Relaxed point defects in Pt2Te (P63/mmc)

Each is one defect in a periodic cell, named by the atoms that it adds and removes. Nearby atoms may have rearranged, and its site needn't be the most stable one. Unless it was free, the lattice is the bulk crystal's, which may come from another functional.

One interstitial As atom (AsPt48Te24), relaxed in r2SCAN with the lattice free:
73
Lattice="0.0106 -0.043 8.9006 11.8576 6.7702 -0.0194 -0.0341 13.5995 -0.0674" pbc="T T T"
Pt 1.96 5.737 0.711
Pt 5.958 5.683 0.744
Pt -0.021 9.018 0.717
Pt 3.94 8.978 0.729
Pt 7.812 9.004 0.675
Pt 11.794 9.019 0.711
Pt 1.926 12.355 0.721
Pt 5.962 12.371 0.683
Pt 9.839 12.498 0.692
Pt 3.966 15.853 0.706
Pt 7.945 15.85 0.687
Pt 9.844 19.2 0.717
Te 1.944 3.415 1.96
Te 9.741 10.189 1.961
Te 4.005 13.499 1.984
Te 5.993 16.99 2.047
Te 3.95 6.731 2.245
Te 11.829 6.752 2.234
Te 1.959 10.076 2.157
Te 11.84 13.532 2.237
Te 7.84 13.584 2.19
Te 9.903 16.945 2.195
Te 7.952 6.778 2.251
Te 5.905 10.134 2.263
Pt 11.416 9.057 3.582
Pt 1.995 12.333 3.607
Pt 9.75 12.452 3.596
Pt 4.264 15.671 3.617
Pt 7.914 15.821 3.646
Pt 1.957 5.61 3.724
Pt 6.032 5.632 3.651
Pt -0.001 9.027 3.69
Pt 3.935 8.992 3.678
Pt 7.897 9.025 3.687
Pt 5.909 12.414 3.67
Pt 9.882 19.22 3.671
Pt 1.888 2.999 4.631
As 2.541 14.349 4.754
Pt 4.115 4.491 5.099
Pt 11.639 11.337 5.083
Pt 9.87 14.675 5.149
Pt 7.903 18.082 5.131
Pt 1.961 7.891 5.182
Pt 5.926 7.871 5.17
Pt -0.004 11.318 5.174
Pt 3.96 11.259 5.172
Pt 7.876 11.287 5.161
Pt 6.057 14.618 5.237
Pt 9.804 7.849 5.268
Te 3.948 6.71 6.564
Te 5.916 10.125 6.63
Te 9.855 10.145 6.602
Te 1.952 10.151 6.595
Te 11.836 13.529 6.61
Te 9.864 16.948 6.568
Te 5.924 16.962 6.6
Te 7.864 6.718 6.675
Te 7.951 13.52 6.661
Te 11.79 20.295 6.815
Te 4.016 13.489 6.881
Te 1.972 3.322 7.179
Pt 5.882 7.84 8.094
Pt 1.972 7.888 8.089
Pt 3.937 11.177 8.133
Pt 7.905 11.239 8.092
Pt 11.797 11.311 8.129
Pt 5.982 14.684 8.126
Pt 9.894 14.692 8.082
Pt 11.81 18.01 8.113
Pt 7.905 18.07 8.085
Pt 4.012 4.524 8.175
Pt 9.837 7.807 8.159
Pt 1.969 14.587 8.189
